Relaxed structures from a DFT study of a free-standing (010) film of 8 cation layers cut from polar orthorhombic (Pca21) ZrO2; polar axis c, with 2 × (O replaced by 2 F) on each face per 27 Å² cell

They can include metastable forms, forms that only their symmetry keeps from distorting, and reference structures, such as a clean host or a free molecule. Many lattices were held, and may come from another functional. Learned potentials proposed many of the starting structures, and made any amorphous part.

A film (8 F, 28 O and 16 Zr atoms), relaxed in r2SCAN+rVV10:
52
Lattice="5.0847 0 0 0 5.2732 0 0 0 34.1" pbc="T T F"
F 2.094 3.56 6.978
F 4.636 4.349 6.978
F 2.585 1.001 7.156
F 0.043 1.635 7.156
Zr 3.619 2.716 8.083
Zr 1.077 5.194 8.083
O 0.005 3.629 9.286
O 2.547 4.282 9.286
O 0.319 0.961 9.615
O 2.861 1.676 9.615
Zr 1.338 2.72 10.649
Zr 3.881 5.19 10.649
O 3.008 3.46 11.705
O 0.465 4.449 11.705
O 2.955 0.809 12.228
O 0.413 1.828 12.228
Zr 1.261 0.129 13.309
Zr 3.803 2.508 13.309
O 0.012 3.818 14.349
O 2.554 4.092 14.349
O 0.015 1.19 14.669
O 2.557 1.447 14.669
Zr 1.277 2.783 15.702
Zr 3.82 5.127 15.702
O 3.072 3.36 16.723
O 0.53 4.551 16.723
O 3.072 0.723 17.377
O 0.53 1.914 17.377
Zr 1.278 0.147 18.398
Zr 3.82 2.491 18.398
O 0.015 3.827 19.431
O 2.558 4.084 19.431
O 0.013 1.182 19.751
O 2.555 1.456 19.751
Zr 1.262 2.766 20.791
Zr 3.804 5.145 20.791
O 2.957 3.446 21.872
O 0.414 4.465 21.872
O 3.01 0.824 22.395
O 0.467 1.813 22.395
Zr 1.34 0.084 23.45
Zr 3.883 2.554 23.45
O 0.323 3.598 24.484
O 2.865 4.313 24.485
O 0.007 0.992 24.814
O 2.55 1.645 24.814
Zr 3.621 0.08 26.017
Zr 1.079 2.558 26.017
F 2.587 3.639 26.944
F 0.045 4.273 26.943
F 2.096 0.925 27.122
F 4.639 1.713 27.122
